Relaxed surfaces of SbAs3Te6 (P21/m)

Miller indices refer to the conventional cell with roughly a = 14.4 Å, b = 4.1 Å, c = 10.0 Å, beta = 95.3°. A slab's termination, or an adsorbate's site, needn't be the most stable one. Unless it was free, the lattice is the bulk crystal's, which may come from another functional.

A (100) slab (6 As, 2 Sb and 12 Te atoms), relaxed in r2SCAN+rVV10 with the first 6 atoms held:
20
Lattice="4.0858 0 0 0 10.1681 0 0 0 27.9406" pbc="T T F"
Te 3.064 9.611 12.025
As 3.064 4.846 12.179
Te 1.021 6.21 13.401
Te 1.021 1.969 14.399
As 3.064 3.321 15.698
Te 3.064 8.462 15.65
Te 3.064 2.484 7.166
As 1.021 3.834 8.376
Te 1.021 9.309 8.52
As 3.064 0.766 9.63
Te 3.064 6.104 9.866
Te 1.021 2.621 10.704
As 1.021 7.97 10.916
Sb 1.021 0.09 16.813
Te 1.021 5.278 17.13
Te 3.064 2.052 18.026
Sb 3.064 7.254 18.389
As 1.021 4.023 19.469
Te 1.021 9.032 19.562
Te 3.064 5.328 20.779

A (201) slab (12 As, 4 Sb and 24 Te atoms), relaxed in r2SCAN+rVV10:
40
Lattice="4.0858 0 0 0 26.2381 0 0 0 24.6043" pbc="T T F"
Te 1.021 22.224 6.944
Te 3.064 9.572 7.433
Te 3.064 26.202 7.462
Te 1.021 13.06 7.959
As 1.021 20.233 8.593
Te 1.021 3.829 8.711
Te 3.064 16.622 8.679
Sb 3.064 23.575 8.806
As 3.064 7.419 8.877
As 1.021 10.644 9.215
Sb 1.021 0.747 9.483
As 3.064 13.798 9.784
Te 3.064 20.856 10.284
As 1.021 17.073 10.442
As 3.064 4.078 10.527
Te 1.021 7.967 10.585
Te 1.021 24.36 10.843
Te 3.064 11.373 11.072
Te 3.064 1.67 11.646
Te 1.021 14.76 11.698
Te 3.064 18.035 12.906
Te 1.021 4.886 12.958
Te 1.021 21.421 13.532
Te 3.064 8.435 13.761
Te 3.064 24.827 14.019
As 1.021 2.479 14.077
As 3.064 15.722 14.163
Te 1.021 11.938 14.321
As 1.021 18.997 14.82
Sb 3.064 5.809 15.121
As 3.064 22.151 15.39
As 1.021 25.375 15.727
Sb 1.021 9.219 15.799
Te 3.064 2.727 15.894
Te 1.021 16.172 15.925
As 3.064 12.562 16.011
Te 3.064 19.734 16.646
Te 1.021 6.592 17.143
Te 1.021 23.222 17.171
Te 3.064 10.57 17.66

A (301) slab (18 As, 6 Sb and 36 Te atoms), relaxed in r2SCAN+rVV10 with the first 23 atoms held:
60
Lattice="4.0858 0 0 0 35.1336 0 0 0 28.5481" pbc="T T F"
Te 1.021 15.491 11.779
Te 1.021 19.761 12.641
Te 3.064 23.426 12.809
Te 1.021 26.897 12.923
As 1.021 5.963 13.019
Sb 1.021 12.775 13.185
Sb 3.064 9.366 13.358
As 3.064 16.177 13.524
Te 3.064 30.377 13.62
Te 1.021 33.848 13.734
Te 3.064 2.379 13.902
Te 3.064 6.65 14.764
Te 3.064 14.058 15.135
Te 1.021 10.512 15.16
As 3.064 28.272 15.204
As 1.021 31.641 15.354
As 3.064 34.874 15.431
As 1.021 3.109 15.581
Te 3.064 20.869 15.625
Te 1.021 17.324 15.651
Te 1.021 24.731 16.021
Te 1.021 29.002 16.884
Te 3.064 32.667 17.052
Te 3.064 2.311 7.038
Te 1.021 33.496 7.174
Te 1.021 6.195 7.544
Sb 3.064 35.087 8.832
Sb 1.021 3.383 8.901
As 1.021 31.761 9.087
As 3.064 6.796 9.275
Te 3.064 21.195 9.39
Te 1.021 24.636 9.496
Te 3.064 28.254 9.653
Te 1.021 1.043 10.72
Te 3.064 32.626 10.67
Te 3.064 4.677 10.878
As 3.064 19.133 10.968
As 1.021 22.427 11.065
As 3.064 25.633 11.201
As 1.021 28.978 11.321
Te 1.021 8.072 11.426
Te 3.064 11.633 11.379
Te 1.021 0.981 17.152
As 1.021 15.196 17.262
Sb 1.021 22.005 17.539
Sb 3.064 18.619 17.583
As 3.064 25.388 17.666
Te 3.064 4.45 17.797
Te 1.021 7.92 17.93
Te 3.064 11.481 18.082
Te 3.064 15.858 18.991
Te 3.064 23.404 19.339
As 3.064 2.386 19.421
Te 1.021 19.742 19.418
As 1.021 5.704 19.537
As 3.064 8.893 19.681
As 1.021 12.164 19.741
Te 1.021 3.114 21.081
Te 3.064 6.669 21.247
Te 1.021 10.131 21.352

A (20-1) slab (12 As, 4 Sb and 24 Te atoms), relaxed in r2SCAN+rVV10 with the first 20 atoms held:
40
Lattice="4.0858 0 0 0 23.9272 0 0 0 29.7281" pbc="T T F"
Te 1.021 5.125 13.04
Te 3.064 17.307 13.118
As 3.064 3.145 13.165
Sb 1.021 15.179 13.301
Te 3.064 8.576 13.369
Te 1.021 1.023 13.483
Te 3.064 12.857 13.536
Te 1.021 20.465 13.517
As 1.021 10.441 13.568
As 3.064 22.291 13.646
As 1.021 1.454 16.082
Te 3.064 3.28 16.212
Te 1.021 10.888 16.193
As 3.064 13.304 16.16
Te 3.064 22.722 16.245
Sb 3.064 8.566 16.427
Te 1.021 15.169 16.359
Te 1.021 6.438 16.61
As 1.021 20.6 16.564
Te 3.064 18.62 16.688
Te 3.064 16.374 7.175
As 1.021 18.161 7.245
Te 1.021 4.09 7.441
As 3.064 5.873 7.416
Te 1.021 18.972 9.69
Te 3.064 6.65 9.871
Sb 3.064 16.729 10.225
As 1.021 4.611 10.362
Te 1.021 14.568 10.362
Te 3.064 2.627 10.475
Te 1.021 21.118 19.254
Te 3.064 9.177 19.366
As 3.064 19.134 19.366
Sb 1.021 7.016 19.503
Te 1.021 17.095 19.857
Te 3.064 4.773 20.038
As 1.021 17.872 22.312
Te 3.064 19.655 22.287
As 3.064 5.584 22.483
Te 1.021 7.371 22.553
